Relaxed point defects in SnSr2Se3 (C2/c)

Each is one defect in a periodic cell, named by the atoms that it adds and removes. Nearby atoms may have rearranged, and its site needn't be the most stable one. Unless it was free, the lattice is the bulk crystal's, which may come from another functional.

One interstitial H atom (HSe24Sn8Sr16, charge +1), loosely relaxed in r2SCAN:
49
Lattice="6.342 6.5801 -7.1702 -6.342 6.5801 7.1702 8.8811 6.5801 7.1585" pbc="T T T"
Sn 5.618 7.378 -5.618
H 6.337 9.005 -4.411
Sn 4.402 5.467 -1.825
Sr 8.27 7.648 -1.797
Sr 4.407 9.837 -1.778
Se 1.94 5.511 -0.041
Se 5.674 7.642 -0.031
Se 9.548 9.84 -0.012
Se 1.901 9.865 -0.033
Se 5.769 12.126 -0.018
Se 13.338 12.075 -0.027
Sr 3.213 3.329 1.72
Sr -0.649 5.519 1.731
Sr 3.173 12.059 1.744
Sn 3.222 7.689 1.75
Sr -0.623 9.84 1.773
Sr 6.984 9.887 1.75
Sr 10.753 12.043 1.787
Sn 6.887 14.242 1.813
Se 8.315 7.652 3.52
Se 4.437 9.87 3.534
Se 0.57 12.123 3.495
Se 8.184 12.097 3.549
Se 4.474 14.245 3.515
Se 12.102 14.22 3.511
Se 4.412 5.529 3.565
Se 0.691 7.637 3.595
Se 0.715 3.442 3.679
Sr 5.737 7.706 5.289
Sr 1.896 9.89 5.323
Sr 9.515 9.852 5.333
Sr 9.521 14.26 5.322
Sr 5.703 16.411 5.315
Sr -1.912 7.683 5.358
Sn 5.73 12.011 5.367
Sn 1.985 5.726 5.457
Se 3.147 7.639 7.083
Se -0.635 9.886 7.119
Se 6.972 9.875 7.115
Se 3.22 12.08 7.123
Se 6.944 14.231 7.118
Se -4.507 7.642 7.155
Sr 4.457 9.888 8.925
Sr 0.649 12.056 8.927
Sn 4.412 14.331 8.894
Se 1.924 9.886 10.722
Se 5.685 12.051 10.748
Se 5.713 16.448 10.713
Sn 3.276 12.018 12.399

One interstitial H atom (HSe24Sn8Sr16, charge -1), loosely relaxed in r2SCAN:
49
Lattice="6.342 6.5801 -7.1702 -6.342 6.5801 7.1702 8.8811 6.5801 7.1585" pbc="T T T"
Sn 5.653 7.718 -5.39
Se 3.192 3.304 -3.551
Se 6.913 9.828 -3.621
Sn 4.413 5.464 -1.831
Sr 8.206 7.69 -1.799
Sr 4.404 9.817 -1.805
Se 5.734 12.025 -0.09
Se 1.931 5.49 0.034
Se 5.663 7.642 0.04
Se 1.906 9.87 0.023
Se 9.486 9.854 0.015
Se 13.351 12.058 -0.001
Sr 3.149 3.289 1.828
Sr -0.662 5.47 1.797
Sn 3.225 7.642 1.82
Sr -0.614 9.881 1.824
Sr 6.969 9.923 1.801
Sr 10.777 12.018 1.809
Sr 3.206 12.068 1.811
Se 4.458 5.489 3.534
Se 8.308 7.629 3.538
Se 12.02 14.271 3.506
Se 0.665 7.639 3.626
Se 4.435 9.861 3.602
Se 0.613 12.042 3.635
Se 8.258 12.043 3.629
Se 4.429 14.234 3.639
Se 8.286 16.524 3.796
Sr 5.775 7.644 5.32
Sn 5.759 12.171 5.258
Sn 1.803 5.441 5.4
Sr -1.941 7.621 5.361
Sr 9.513 9.832 5.386
Sr 9.524 14.221 5.399
Sr 5.671 16.425 5.397
Sr 1.914 9.862 5.473
Se 3.223 7.469 7.03
Se -0.829 9.943 7.039
Se 3.302 12.226 7.126
Se -4.472 7.657 7.221
Se 6.976 9.81 7.195
Se 6.953 14.236 7.17
H 1.895 9.815 8.056
Sn 0.96 8.233 8.712
Sr 4.335 9.895 8.887
Sr 0.705 11.986 8.901
Sn 4.421 14.245 8.929
Se 5.633 12.049 10.718
Sn 3.174 12.045 12.602

One interstitial H atom (HSe24Sn8Sr16, charge -3), loosely relaxed in r2SCAN:
49
Lattice="6.342 6.5801 -7.1702 -6.342 6.5801 7.1702 8.8811 6.5801 7.1585" pbc="T T T"
Sn 5.75 7.576 -5.309
Se 6.992 9.862 -3.593
Sr 8.39 7.709 -1.88
Sr 4.455 9.752 -1.782
Sn 4.031 5.895 -1.211
Se 1.845 10.009 -0.065
Se 1.469 5.269 0.015
Se 6.12 7.914 0.006
Se 5.729 12.076 0.011
Se 13.37 12.087 0.045
Se 9.629 9.826 0.053
H 4.332 5.674 0.746
Sn 3.413 7.571 1.094
Sr 3.202 3.441 1.729
Sn 6.926 14.254 1.724
Sr 3.218 12.076 1.779
Sr 10.804 12.053 1.81
Sr -0.772 5.438 1.884
Sr -0.609 9.897 1.867
Sr 7.08 9.997 1.856
Se 12.044 14.328 3.409
Se 8.192 7.613 3.534
Se 0.691 12.144 3.501
Se 4.508 14.308 3.478
Se -3.237 5.421 3.687
Se 0.581 7.582 3.671
Se 4.547 9.999 3.668
Se 8.341 12.023 3.693
Se 4.44 5.398 3.781
Sn 1.946 5.558 5.262
Sr 9.448 9.704 5.348
Sr 1.902 9.824 5.308
Sr -1.934 7.645 5.413
Sr 5.693 7.664 5.364
Sn 5.674 11.898 5.385
Sr 9.578 14.244 5.42
Sr 5.777 16.376 5.42
Se 3.115 12.01 7.042
Se 3.142 7.624 7.111
Se 6.872 9.898 7.122
Se -4.437 7.643 7.196
Se -0.497 9.626 7.262
Se 7.026 14.305 7.301
Sr 4.36 9.928 8.903
Sr 0.51 12.067 8.885
Sn 4.51 14.404 8.925
Se 5.633 16.296 10.66
Se 1.913 9.895 10.768
Sn 3.193 12.01 12.501

One interstitial H atom (HSe24Sn8Sr16, charge -2, atomic moments summing to 0.5 μB), relaxed in r2SCAN:
49
Lattice="6.342 6.5801 -7.1702 -6.342 6.5801 7.1702 8.8811 6.5801 7.1585" pbc="T T T"
Sn 5.751 7.58 -5.294
Sr 8.378 7.693 -1.871
Sr 4.459 9.819 -1.789
Sn 4.185 5.809 -1.239
Se 1.87 9.947 -0.066
Se 1.563 5.338 -0.015
Se 6.03 7.874 -0.017
Se 9.606 9.85 0.036
Se 5.735 12.095 0.007
Se 13.369 12.081 0.036
H 4.353 5.635 0.788
Sn 3.406 7.383 1.287
Sr 3.195 3.385 1.743
Sn 6.932 14.265 1.73
Sr 7.061 9.981 1.835
Sr 3.198 12.072 1.777
Sr 10.808 12.072 1.816
Sr -0.763 5.467 1.857
Sr -0.608 9.891 1.852
Se 8.212 7.629 3.535
Se 0.661 12.135 3.522
Se 4.507 14.305 3.483
Se 12.045 14.32 3.493
Se 0.653 3.294 3.566
Se 0.623 7.595 3.631
Se 4.522 9.959 3.633
Se -3.244 5.447 3.666
Se 4.415 5.441 3.725
Se 8.292 12.039 3.651
Sn 1.912 5.564 5.3
Sr 9.451 9.733 5.339
Sr 1.902 9.829 5.305
Sr -1.924 7.659 5.385
Sr 5.706 7.665 5.372
Sn 5.673 11.92 5.369
Sr 9.505 14.261 5.375
Sr 5.757 16.402 5.403
Se 3.146 7.641 7.127
Se 6.885 9.901 7.122
Se 3.149 12.01 7.065
Se -4.453 7.654 7.192
Se -0.517 9.666 7.238
Se 6.978 14.304 7.257
Sr 4.381 9.916 8.922
Sr 0.579 12.058 8.904
Sn 4.487 14.394 8.943
Se 5.639 16.332 10.677
Se 1.904 9.904 10.758
Sn 3.19 12.012 12.536

One interstitial H atom (HSe24Sn8Sr16, atomic moments summing to 0.7 μB), loosely relaxed in r2SCAN:
49
Lattice="6.342 6.5801 -7.1702 -6.342 6.5801 7.1702 8.8811 6.5801 7.1585" pbc="T T T"
Sn 5.655 7.456 -5.569
H 6.349 8.865 -4.555
Se 3.247 7.647 -3.618
Sn 4.406 5.487 -1.842
Sr 8.246 7.684 -1.827
Sr 4.459 9.861 -1.808
Se 13.265 11.918 -0.175
Se 1.904 9.869 -0.052
Se 1.94 5.499 -0.047
Se 5.669 7.652 -0.025
Se 9.537 9.828 -0.001
Se 5.76 12.127 -0.009
Sr -0.643 9.865 1.739
Sr 3.162 12.054 1.747
Sr 10.784 12.069 1.739
Sn 6.959 14.26 1.745
Sr 3.166 3.317 1.76
Sr -0.623 5.488 1.781
Sn 3.208 7.673 1.772
Sr 6.983 9.89 1.755
Se 4.405 5.531 3.531
Se 8.289 7.66 3.526
Se 4.435 9.852 3.538
Se 12.056 9.887 3.548
Se 0.571 12.124 3.507
Se 8.211 12.082 3.546
Se 4.447 14.217 3.498
Se -3.185 5.494 3.605
Se 0.683 7.67 3.581
Se 0.819 3.611 3.823
Sr 5.719 7.668 5.339
Sr 9.511 9.847 5.328
Sr 1.904 9.882 5.35
Sr 9.523 14.25 5.32
Sr 5.672 16.357 5.278
Sn 1.936 5.624 5.382
Sr -1.911 7.689 5.358
Sn 5.748 12.02 5.365
Se -0.637 9.873 7.146
Se 6.983 9.887 7.114
Se 3.216 12.112 7.128
Se 6.946 14.196 7.119
Se -4.509 7.655 7.162
Se 3.192 7.763 7.203
Sr 4.474 9.927 8.95
Sr 0.644 12.064 8.93
Sn 4.4 14.311 8.895
Se 1.924 9.884 10.723
Sn 3.175 11.998 12.457
